Relaxed structures from a DFT study of C on Si's site next to interstitial C in Si (Fd-3m)

They can include metastable forms and reference structures, such as a clean host or a free molecule. Learned potentials proposed many of the starting structures, and made any amorphous part.

A periodic cell (C2Si255, charge -1, net moment 1 μB), relaxed in HSE06:
257
Lattice="-10.8781 10.8781 10.8781 10.8781 -10.8781 10.8781 10.8781 10.8781 -10.8781" pbc="T T T"
Si 9.688 12.066 -6.915
Si 9.54 6.849 -6.8
Si 6.848 9.54 -6.801
Si 5.497 5.497 -5.429
Si 10.877 5.469 -5.438
Si 8.302 8.303 -5.411
Si 5.468 10.877 -5.438
Si 4.116 4.116 -4.088
Si 9.525 4.098 -4.078
Si 14.939 4.103 -4.084
Si 12.22 6.85 -4.08
Si 6.887 6.888 -4.087
Si 4.098 9.525 -4.077
Si 6.849 12.221 -4.08
Si 4.102 14.939 -4.084
Si 9.661 9.663 -3.945
Si 5.453 2.731 -2.732
Si 10.874 2.729 -2.715
Si 16.302 2.733 -2.733
Si 2.73 5.454 -2.732
Si 8.169 5.46 -2.715
Si 13.582 5.47 -2.728
Si 5.459 8.169 -2.715
Si 2.729 10.875 -2.715
Si 5.469 13.582 -2.728
Si 2.732 16.302 -2.733
Si 10.889 8.153 -2.64
Si 8.152 10.89 -2.639
Si 9.517 1.363 -1.357
Si 6.804 4.09 -1.363
Si 12.236 4.094 -1.36
Si 4.09 6.804 -1.363
Si 1.362 9.517 -1.357
Si 4.093 12.237 -1.36
Si 9.517 6.79 -1.321
Si 6.789 9.517 -1.32
Si 10.877 0 0.001
Si 2.727 2.728 -0.039
Si 8.151 2.721 0.005
Si 13.599 2.725 -0.005
Si 5.438 5.438 0.003
Si 10.878 5.429 0.026
Si 2.72 8.151 0.005
Si 8.154 8.154 0.028
Si -0.001 10.878 0.001
Si 5.428 10.878 0.026
Si 2.725 13.599 -0.004
Si 1.374 1.375 1.309
Si 17.669 1.357 1.315
Si 1.357 17.671 1.316
Si 14.973 -1.359 1.359
Si 6.782 1.358 1.359
Si 12.242 1.36 1.357
Si 4.072 4.072 1.352
Si 9.513 4.068 1.375
Si 14.968 4.072 1.363
Si 1.357 6.782 1.359
Si 6.791 6.792 1.375
Si 12.242 6.783 1.389
Si 4.068 9.513 1.375
Si 9.515 9.515 1.385
Si 1.36 12.242 1.358
Si 6.783 12.242 1.389
Si -1.359 14.974 1.359
Si 4.072 14.969 1.364
Si 5.416 -2.706 2.71
Si 10.877 -2.71 2.726
Si 16.348 -2.704 2.729
Si 2.723 -0.002 2.656
Si 8.146 -0.003 2.716
Si 13.609 0.002 2.716
Si 19.032 0.001 2.656
Si -0.003 2.722 2.657
Si 5.406 2.704 2.729
Si 10.878 2.709 2.726
Si 16.339 2.705 2.71
Si -2.707 5.416 2.71
Si 2.703 5.406 2.729
Si 8.145 5.425 2.733
Si 13.609 5.421 2.733
Si -0.003 8.146 2.716
Si 5.424 8.145 2.733
Si 10.876 8.15 2.737
Si -2.71 10.877 2.726
Si 2.708 10.878 2.726
Si 8.149 10.877 2.737
Si 0.001 13.609 2.716
Si 5.421 13.609 2.733
Si -2.705 16.349 2.729
Si 2.705 16.34 2.71
Si 0.001 19.033 2.657
Si 1.189 -1.188 3.964
Si 9.511 -4.064 4.087
Si 14.98 -4.061 4.082
Si 3.989 -3.99 4.082
Si 6.777 -1.353 4.077
Si 12.244 -1.352 4.078
Si 4.029 1.337 4.078
Si 9.511 1.351 4.079
Si 14.978 1.352 4.077
Si -3.99 3.989 4.082
Si 1.337 4.028 4.078
Si 6.775 4.06 4.082
Si 12.244 4.063 4.087
Si -1.353 6.777 4.077
Si 4.06 6.775 4.082
Si 9.51 6.786 4.087
Si -4.064 9.511 4.087
Si 1.351 9.511 4.079
Si 6.785 9.51 4.087
Si -1.353 12.244 4.079
Si 4.063 12.244 4.087
Si -4.062 14.98 4.082
Si 1.352 14.979 4.078
C -0.001 -0.001 4.713
Si 5.378 -5.38 5.427
Si 10.877 -5.426 5.44
Si 8.143 -2.705 5.44
Si 13.611 -2.707 5.438
Si 2.572 -2.573 5.395
Si 5.409 0 5.44
Si 10.877 0 5.437
Si -2.574 2.572 5.395
Si 8.144 2.706 5.438
Si 13.612 2.705 5.44
Si -5.38 5.379 5.427
Si 0 5.409 5.44
Si 5.38 5.38 5.449
Si 10.878 5.425 5.44
Si -2.706 8.143 5.44
Si 2.706 8.144 5.438
Si 8.136 8.136 5.443
Si -5.426 10.877 5.44
Si -0.001 10.878 5.437
Si 5.425 10.878 5.44
Si -2.707 13.611 5.438
Si 2.704 13.612 5.44
Si 2.574 2.574 5.467
C -0.001 0 6.154
Si 9.51 -6.787 6.792
Si 6.775 -4.062 6.794
Si 12.244 -4.065 6.792
Si 9.511 -1.351 6.798
Si 4.028 -1.344 6.798
Si 12.244 1.35 6.798
Si 6.779 1.352 6.801
Si -1.344 4.027 6.798
Si 3.989 3.989 6.791
Si 9.511 4.064 6.792
Si -4.062 6.775 6.794
Si 1.351 6.779 6.801
Si 6.761 6.761 6.79
Si 12.244 6.786 6.792
Si -6.787 9.511 6.792
Si -1.351 9.511 6.798
Si 4.064 9.511 6.792
Si 9.508 9.508 6.79
Si -4.065 12.244 6.792
Si 1.349 12.244 6.798
Si 6.786 12.245 6.792
Si 1.215 1.215 6.933
Si 8.144 -5.425 8.145
Si 5.408 -2.705 8.15
Si -2.705 5.407 8.15
Si 8.146 5.423 8.146
Si -5.425 8.144 8.145
Si 5.423 8.147 8.146
Si 10.879 8.151 8.143
Si 8.151 10.879 8.143
Si 10.877 -2.708 8.15
Si 2.725 -0.013 8.239
Si 8.148 0.003 8.163
Si -0.013 2.724 8.239
Si 5.417 2.708 8.164
Si 10.878 2.707 8.15
Si 2.708 5.417 8.164
Si 0.002 8.148 8.163
Si -2.708 10.877 8.15
Si 2.707 10.878 8.15
Si 6.792 -6.793 9.502
Si 12.243 -6.787 9.492
Si 4.074 -4.075 9.526
Si 9.514 -4.067 9.501
Si 6.784 -1.359 9.518
Si 9.514 1.36 9.521
Si -4.075 4.074 9.526
Si 6.787 4.073 9.515
Si 12.241 4.067 9.501
Si -6.793 6.792 9.502
Si -1.36 6.784 9.518
Si 4.072 6.787 9.515
Si 9.512 6.786 9.492
Si -4.067 9.514 9.501
Si 1.36 9.514 9.521
Si 6.786 9.512 9.492
Si -6.787 12.243 9.492
Si 4.066 12.242 9.501
Si 1.377 -1.378 9.588
Si -1.378 1.377 9.589
Si 4.087 1.36 9.558
Si 1.359 4.087 9.558
Si 8.153 -8.154 10.847
Si 10.877 -5.429 10.849
Si 10.878 5.429 10.849
Si 8.149 8.15 10.84
Si -8.155 8.154 10.847
Si -5.429 10.877 10.848
Si 5.428 10.878 10.848
Si 5.439 -5.44 10.875
Si 2.734 -2.735 10.925
Si 8.152 -2.722 10.874
Si -0.001 -0.001 10.913
Si 5.448 -0.001 10.904
Si -2.735 2.734 10.925
Si 2.723 2.723 10.906
Si 8.157 2.726 10.883
Si -5.44 5.439 10.876
Si -0.001 5.448 10.904
Si 5.439 5.439 10.881
Si -2.722 8.152 10.873
Si 2.726 8.157 10.883
Si 9.519 -6.793 12.193
Si 6.805 -4.091 12.242
Si 9.517 -1.365 12.236
Si -4.092 6.805 12.242
Si 6.805 6.805 12.231
Si -6.793 9.52 12.193
Si -1.365 9.517 12.236
Si 9.502 9.503 12.187
Si 4.094 -1.365 12.267
Si 1.362 1.362 12.263
Si 6.809 1.364 12.253
Si -1.365 4.094 12.267
Si 4.085 4.086 12.253
Si 1.364 6.809 12.253
Si 5.456 -2.732 13.611
Si 2.727 0 13.615
Si 0 2.727 13.615
Si 5.452 2.732 13.611
Si -2.732 5.456 13.611
Si 2.732 5.452 13.611
Si 4.116 -4.117 14.966
Si 1.369 -1.37 14.967
Si -1.371 1.369 14.967
Si 4.091 1.367 14.966
Si -4.118 4.116 14.966
Si 1.366 4.092 14.966
Si 2.742 -2.743 16.314
Si -0.001 -0.001 16.318
Si -2.743 2.742 16.314
Si 2.741 2.741 16.321
Si 1.369 1.369 17.668
Si 2.726 -0.002 19.021
Si -0.002 2.726 19.021
Si 1.359 -1.361 20.375
Si -1.361 1.36 20.375
Si -0.001 -0.001 21.73

A periodic cell (C2Si255, net moment 2 μB), relaxed in DD-r2SCAN (8.5% exact exchange):
257
Lattice="-10.8755 10.8755 10.8755 10.8755 -10.8755 10.8755 10.8755 10.8755 -10.8755" pbc="T T T"
Si 10.867 10.875 -10.858
Si 12.225 9.507 -6.806
Si 9.504 12.241 -6.804
Si 8.14 8.146 -5.45
Si 13.593 8.149 -5.454
Si 10.867 10.876 -5.454
Si 6.791 6.788 -4.081
Si 12.23 6.784 -4.105
Si 4.078 9.513 -4.075
Si 9.501 9.512 -4.105
Si 6.788 12.239 -4.089
Si 4.076 14.966 -4.078
Si 4.08 4.084 -4.044
Si 10.859 8.141 -2.763
Si 5.439 2.721 -2.691
Si 10.872 2.724 -2.715
Si 16.317 2.721 -2.721
Si 2.715 5.444 -2.697
Si 8.154 5.437 -2.717
Si 13.591 5.431 -2.739
Si 5.442 8.154 -2.715
Si 2.718 10.876 -2.718
Si 8.149 10.873 -2.739
Si 5.439 13.599 -2.722
Si 2.72 16.307 -2.697
Si 14.954 1.363 -1.361
Si 12.235 4.09 -1.358
Si 9.519 6.801 -1.366
Si 14.956 6.792 -1.392
Si 6.808 9.517 -1.358
Si 12.217 9.499 -1.426
Si 4.08 12.236 -1.361
Si 9.51 12.238 -1.393
Si 4.08 1.362 -1.334
Si 9.523 1.363 -1.347
Si 20.377 1.364 -1.332
Si 1.354 4.092 -1.332
Si 6.802 4.084 -1.345
Si 4.081 6.805 -1.347
Si 1.355 14.946 -1.347
Si 4.081 17.659 -1.332
Si 1.356 20.389 -1.334
Si 13.574 8.15 -0.069
Si 10.868 10.857 -0.069
Si 5.444 0 0.018
Si 10.882 -0.001 0.005
Si 16.304 0.001 0.005
Si 2.718 2.726 0.018
Si 8.166 2.729 0.011
Si 13.595 2.727 -0.003
Si 19.015 2.729 0.014
Si 5.447 5.449 0.011
Si -0.012 5.454 0.014
Si 10.884 5.462 0.007
Si 2.717 8.165 0.005
Si 8.18 8.167 0.007
Si 5.445 10.877 -0.003
Si 2.718 13.586 0.005
Si -0.011 16.302 0.011
Si 5.447 16.298 0.014
Si 2.717 19.024 0.017
Si 4.086 -1.369 1.369
Si 9.529 -1.365 1.367
Si 20.379 -1.366 1.368
Si 1.349 1.368 1.369
Si 6.807 1.366 1.368
Si 12.241 1.364 1.359
Si 17.658 1.364 1.367
Si 4.084 4.089 1.367
Si 9.529 4.097 1.363
Si 14.947 4.093 1.359
Si 1.353 6.811 1.367
Si 6.814 6.812 1.363
Si 12.249 6.835 1.361
Si 4.082 9.523 1.359
Si 9.553 9.531 1.361
Si 1.354 12.228 1.359
Si 6.811 12.229 1.359
Si 4.082 14.94 1.367
Si 1.352 17.662 1.368
Si 2.718 0 2.72
Si 8.167 0 2.72
Si 13.593 0 2.72
Si 19.019 0 2.72
Si -0.021 2.739 2.717
Si 5.457 2.739 2.722
Si 10.886 2.729 2.717
Si 16.3 2.729 2.722
Si 2.718 5.45 2.72
Si 8.206 5.488 2.726
Si 13.593 5.459 2.72
Si -0.012 8.168 2.722
Si 5.447 8.168 2.717
Si 11 8.282 2.749
Si 2.718 10.876 2.72
Si 8.177 10.876 2.72
Si -0.012 13.583 2.717
Si 5.447 13.583 2.722
Si 2.718 16.301 2.72
Si -0.021 19.012 2.722
Si 6.807 -1.366 4.072
Si 12.241 -1.364 4.08
Si 17.658 -1.365 4.072
Si 4.086 1.368 4.07
Si 9.529 1.364 4.072
Si 14.946 1.364 4.08
Si 1.352 4.089 4.072
Si 6.829 4.111 4.072
Si 12.24 4.093 4.08
Si -1.379 6.812 4.076
Si 4.082 6.811 4.072
Si 9.591 6.873 4.076
Si 1.354 9.523 4.08
Si 6.811 9.522 4.08
Si -1.375 12.229 4.08
Si 4.082 12.228 4.08
Si 1.353 14.94 4.072
Si -1.394 17.64 4.072
Si 4.084 17.662 4.072
Si 8.166 -2.729 5.428
Si 13.595 -2.727 5.442
Si 5.444 0 5.422
Si 10.882 0.001 5.434
Si 16.304 -0.001 5.434
Si -2.731 2.729 5.428
Si 2.717 2.726 5.422
Si 8.171 2.729 5.425
Si 13.591 2.727 5.442
Si -0.011 5.449 5.428
Si 5.447 5.454 5.425
Si 10.885 5.455 5.443
Si -2.744 8.167 5.433
Si 2.718 8.165 5.434
Si 8.173 8.167 5.443
Si -0.009 10.877 5.442
Si 5.445 10.874 5.442
Si -2.737 13.584 5.443
Si 2.717 13.586 5.434
Si -0.012 16.297 5.425
Si -5.432 10.857 5.508
Si 9.519 -6.801 6.806
Si 6.802 -4.084 6.784
Si 12.235 -4.091 6.798
Si 4.08 -1.362 6.773
Si 9.523 -1.363 6.786
Si 1.356 1.362 6.773
Si 6.81 1.364 6.771
Si 12.233 1.362 6.801
Si -1.366 4.084 6.784
Si 4.081 4.092 6.771
Si 9.52 4.088 6.795
Si -4.083 6.801 6.806
Si 1.355 6.805 6.786
Si 6.806 6.802 6.795
Si 12.231 6.792 6.832
Si -1.373 9.517 6.798
Si 4.08 9.515 6.801
Si 9.51 9.513 6.832
Si -4.074 12.238 6.832
Si 1.355 12.236 6.801
Si 6.808 12.234 6.798
Si -1.37 14.949 6.795
Si 4.081 14.946 6.786
Si -6.781 9.499 6.865
Si 5.439 -2.722 8.131
Si 2.718 0 8.122
Si 8.162 0.002 8.136
Si -0.004 2.721 8.131
Si 5.452 2.734 8.113
Si 2.72 5.444 8.136
Si 10.859 -8.141 8.202
Si 8.154 -5.437 8.156
Si 10.872 -2.724 8.154
Si 10.869 2.721 8.161
Si -2.719 5.437 8.156
Si 8.157 5.439 8.159
Si -5.423 8.141 8.202
Si -0.006 8.154 8.154
Si 5.439 8.152 8.161
Si 10.872 8.154 8.184
Si -8.158 10.875 8.193
Si -2.714 10.873 8.179
Si 2.718 10.876 8.157
Si 8.149 10.878 8.179
Si 4.094 1.376 9.449
Si 6.791 -6.788 9.52
Si 9.505 -4.073 9.52
Si 6.801 -1.362 9.483
Si 12.231 -1.361 9.514
Si 9.503 1.359 9.517
Si -4.07 4.073 9.52
Si 1.355 4.084 9.483
Si 6.793 4.075 9.509
Si -1.355 6.788 9.52
Si 4.076 6.785 9.517
Si 9.509 6.791 9.53
Si -4.066 9.512 9.544
Si 1.357 9.513 9.514
Si 6.788 9.512 9.528
Si 5.444 0.019 10.806
Si 2.737 2.726 10.806
Si 5.426 -5.421 10.872
Si 8.138 -2.708 10.872
Si 10.867 -0.002 10.872
Si -2.703 2.708 10.872
Si 8.131 2.709 10.882
Si 0.01 5.421 10.872
Si 5.427 5.413 10.882
Si -2.704 8.146 10.89
Si 2.716 8.149 10.872
Si 8.145 8.146 10.887
Si 3.943 -1.225 12.108
Si 1.493 1.225 12.108
Si 9.482 -6.764 12.243
Si 6.72 -4.002 12.239
Si 9.501 -1.354 12.234
Si 6.758 1.344 12.237
Si -1.284 4.002 12.239
Si 4.062 4.04 12.237
Si 9.497 4.064 12.239
Si -4.047 6.764 12.243
Si 1.364 6.783 12.235
Si 6.782 6.779 12.239
Si 4.07 9.511 12.234
C 2.718 0 12.88
Si 8.105 -5.387 13.589
Si 5.311 -2.593 13.566
Si 8.134 0 13.595
Si 0.124 2.593 13.566
Si 5.311 2.593 13.624
Si -2.669 5.387 13.589
Si 2.718 5.416 13.595
Si 8.105 5.387 13.602
Si -5.419 8.136 13.593
Si 0.01 8.146 13.597
Si 5.425 8.146 13.593
C 2.718 0 14.309
Si 6.782 -6.779 14.952
Si 4.062 -4.04 14.954
Si 6.758 -1.344 14.954
Si -1.322 1.344 14.954
Si 1.373 4.04 14.954
Si 6.72 4.002 14.951
Si -4.061 4.064 14.952
Si -1.346 6.779 14.952
Si 4.072 6.783 14.956
Si 1.493 -1.225 15.082
Si 3.943 1.225 15.082
Si 5.427 -5.414 16.308
Si -2.696 2.709 16.308
Si -5.429 5.427 16.303
Si 0.009 5.413 16.308
Si 5.426 5.42 16.318
Si 2.737 -2.726 16.384
Si -0.008 0.019 16.384
Si 2.699 2.726 16.384
Si 1.341 1.376 17.741

A periodic cell (C2Si255, charge -1, net moment 1 μB), relaxed in DD-r2SCAN (8.5% exact exchange):
257
Lattice="-10.8755 10.8755 10.8755 10.8755 -10.8755 10.8755 10.8755 10.8755 -10.8755" pbc="T T T"
Si 9.537 6.847 -6.798
Si 6.846 9.537 -6.798
Si 5.495 5.495 -5.428
Si 10.875 5.467 -5.437
Si 8.298 8.299 -5.41
Si 5.467 10.875 -5.437
Si 4.114 4.115 -4.087
Si 9.523 4.097 -4.076
Si 14.935 4.101 -4.083
Si 12.217 6.847 -4.079
Si 6.884 6.885 -4.085
Si 4.097 9.523 -4.076
Si 6.847 12.218 -4.079
Si 4.101 14.935 -4.083
Si 9.658 9.658 -3.943
Si 5.452 2.73 -2.731
Si 10.872 2.728 -2.714
Si 16.298 2.732 -2.732
Si 2.73 5.452 -2.731
Si 8.167 5.458 -2.713
Si 13.578 5.468 -2.727
Si 5.458 8.167 -2.713
Si 2.728 10.872 -2.714
Si 5.468 13.579 -2.727
Si 2.732 16.298 -2.732
Si 10.887 8.151 -2.638
Si 8.151 10.887 -2.639
Si 9.514 1.362 -1.356
Si 6.803 4.089 -1.363
Si 12.233 4.092 -1.359
Si 4.089 6.803 -1.363
Si 1.362 9.515 -1.356
Si 4.092 12.234 -1.359
Si 9.515 6.789 -1.32
Si 6.789 9.515 -1.32
Si 10.875 0 0.001
Si 2.727 2.727 -0.038
Si 8.149 2.72 0.005
Si 13.596 2.724 -0.004
Si 5.436 5.437 0.003
Si 10.875 5.428 0.026
Si 2.719 8.149 0.005
Si 8.152 8.152 0.028
Si -0.001 10.875 0.001
Si 5.427 10.875 0.026
Si 2.724 13.596 -0.004
Si 1.374 1.374 1.308
Si 17.666 1.357 1.316
Si 1.357 17.666 1.316
Si 14.969 -1.358 1.359
Si 6.78 1.357 1.359
Si 12.239 1.36 1.358
Si 4.071 4.071 1.352
Si 9.511 4.067 1.375
Si 14.965 4.071 1.363
Si 1.357 6.78 1.359
Si 6.79 6.79 1.375
Si 12.239 6.781 1.388
Si 4.067 9.511 1.375
Si 9.513 9.513 1.385
Si 1.359 12.239 1.358
Si 6.781 12.239 1.388
Si -1.358 14.97 1.359
Si 4.071 14.965 1.363
Si 5.414 -2.706 2.71
Si 10.875 -2.709 2.726
Si 16.344 -2.704 2.729
Si 2.722 -0.002 2.656
Si 8.144 -0.003 2.715
Si 13.605 0.002 2.715
Si 19.028 0.001 2.656
Si -0.002 2.722 2.656
Si 5.405 2.703 2.729
Si 10.875 2.708 2.726
Si 16.335 2.705 2.71
Si -2.706 5.414 2.71
Si 2.703 5.406 2.728
Si 8.143 5.423 2.732
Si 13.605 5.42 2.733
Si -0.003 8.145 2.715
Si 5.423 8.143 2.732
Si 10.874 8.147 2.737
Si -2.709 10.875 2.726
Si 2.708 10.875 2.726
Si 8.147 10.874 2.737
Si 0.001 13.605 2.715
Si 5.42 13.606 2.733
Si -2.704 16.345 2.728
Si 2.704 16.336 2.71
Si 0.001 19.028 2.656
Si 1.189 -1.191 3.962
Si -1.191 1.19 3.962
Si 9.509 -4.063 4.086
Si 14.976 -4.06 4.082
Si 3.989 -3.99 4.081
Si 6.775 -1.353 4.077
Si 12.241 -1.352 4.078
Si 4.028 1.337 4.077
Si 9.509 1.351 4.078
Si 14.974 1.352 4.077
Si -3.99 3.989 4.081
Si 1.337 4.028 4.077
Si 6.773 4.059 4.082
Si 12.241 4.062 4.086
Si -1.353 6.775 4.077
Si 4.059 6.774 4.082
Si 9.508 6.784 4.087
Si -4.063 9.509 4.086
Si 1.351 9.509 4.078
Si 6.784 9.508 4.087
Si -1.352 12.241 4.078
Si 4.062 12.241 4.086
Si -4.061 14.976 4.082
Si 1.351 14.975 4.077
C -0.001 -0.001 4.711
Si 5.378 -5.379 5.426
Si 10.875 -5.425 5.439
Si 8.141 -2.705 5.439
Si 13.607 -2.706 5.437
Si 2.573 -2.574 5.395
Si 5.408 0 5.439
Si 10.875 0 5.436
Si -2.575 2.573 5.395
Si 8.142 2.705 5.437
Si 13.608 2.704 5.439
Si -5.379 5.378 5.426
Si 0 5.408 5.439
Si 5.379 5.38 5.448
Si 10.875 5.424 5.439
Si -2.705 8.142 5.439
Si 2.705 8.142 5.437
Si 8.134 8.134 5.442
Si -5.425 10.875 5.439
Si -0.001 10.875 5.436
Si 5.423 10.875 5.439
Si -2.707 13.608 5.437
Si 2.704 13.609 5.439
Si 2.576 2.576 5.466
C -0.001 -0.001 6.153
Si 9.508 -6.785 6.79
Si 6.773 -4.061 6.793
Si 12.241 -4.064 6.791
Si 9.509 -1.35 6.796
Si 4.027 -1.343 6.797
Si 12.241 1.349 6.796
Si 6.778 1.351 6.799
Si -1.343 4.027 6.797
Si 3.99 3.99 6.79
Si 9.509 4.063 6.791
Si -4.061 6.773 6.793
Si 1.351 6.778 6.799
Si 6.76 6.76 6.789
Si 12.242 6.784 6.791
Si -6.786 9.508 6.791
Si -1.351 9.509 6.796
Si 4.063 9.509 6.791
Si 9.506 9.506 6.789
Si -4.064 12.241 6.791
Si 1.349 12.241 6.796
Si 6.784 12.242 6.791
Si 1.216 1.216 6.932
Si 8.142 -5.424 8.143
Si 5.406 -2.704 8.149
Si 10.874 -2.707 8.149
Si 10.875 2.707 8.149
Si -2.704 5.407 8.149
Si 8.144 5.422 8.145
Si -5.424 8.143 8.143
Si 5.422 8.145 8.145
Si 10.876 8.149 8.141
Si -2.708 10.875 8.149
Si 2.706 10.876 8.149
Si 8.149 10.876 8.141
Si 2.723 -0.013 8.237
Si 8.146 0.002 8.161
Si -0.013 2.724 8.237
Si 5.416 2.707 8.162
Si 2.707 5.417 8.162
Si 0.002 8.146 8.161
Si 6.79 -6.791 9.5
Si 12.24 -6.786 9.49
Si 4.073 -4.074 9.524
Si 9.511 -4.066 9.499
Si 6.782 -1.359 9.516
Si 9.512 1.36 9.519
Si -4.074 4.073 9.524
Si 6.785 4.072 9.513
Si 12.238 4.065 9.499
Si -6.791 6.79 9.5
Si -1.359 6.782 9.516
Si 4.071 6.785 9.513
Si 9.51 6.785 9.49
Si -4.067 9.512 9.499
Si 1.36 9.512 9.519
Si 6.784 9.51 9.49
Si -6.786 12.24 9.49
Si 4.065 12.238 9.499
Si 1.376 -1.377 9.587
Si -1.377 1.376 9.587
Si 4.085 1.359 9.555
Si 1.359 4.086 9.555
Si 8.151 -8.153 10.845
Si 10.874 -5.428 10.847
Si 10.876 5.427 10.847
Si 8.147 8.148 10.837
Si -8.153 8.152 10.845
Si -5.429 10.874 10.847
Si 5.427 10.876 10.847
Si 5.437 -5.438 10.873
Si 2.733 -2.734 10.922
Si 8.15 -2.721 10.871
Si -0.001 0 10.912
Si 5.447 -0.001 10.901
Si -2.734 2.733 10.922
Si 2.722 2.723 10.904
Si 8.155 2.725 10.88
Si -5.439 5.438 10.873
Si -0.001 5.447 10.901
Si 5.438 5.438 10.879
Si -2.721 8.15 10.871
Si 2.725 8.155 10.88
Si 9.517 -6.792 12.191
Si 6.804 -4.09 12.239
Si 9.515 -1.364 12.233
Si -4.091 6.804 12.239
Si 6.803 6.803 12.228
Si -6.792 9.518 12.191
Si -1.365 9.515 12.233
Si 9.5 9.501 12.184
Si 4.093 -1.365 12.264
Si 1.361 1.362 12.261
Si 6.807 1.363 12.25
Si -1.365 4.093 12.264
Si 4.084 4.085 12.251
Si 1.363 6.808 12.25
Si 5.455 -2.731 13.608
Si 2.727 0 13.612
Si 0 2.727 13.612
Si 5.451 2.731 13.608
Si -2.731 5.455 13.608
Si 2.731 5.451 13.608
Si 4.115 -4.116 14.962
Si 1.369 -1.37 14.964
Si -1.37 1.369 14.964
Si 4.09 1.366 14.962
Si -4.116 4.115 14.962
Si 1.366 4.091 14.962
Si 2.741 -2.742 16.311
Si -0.001 0 16.314
Si -2.742 2.741 16.311
Si 2.74 2.74 16.317
Si 1.368 1.369 17.664
Si 2.726 -0.002 19.017
Si -0.002 2.726 19.017
Si 1.359 -1.361 20.37
Si -1.361 1.36 20.37
Si -0.001 0 21.724
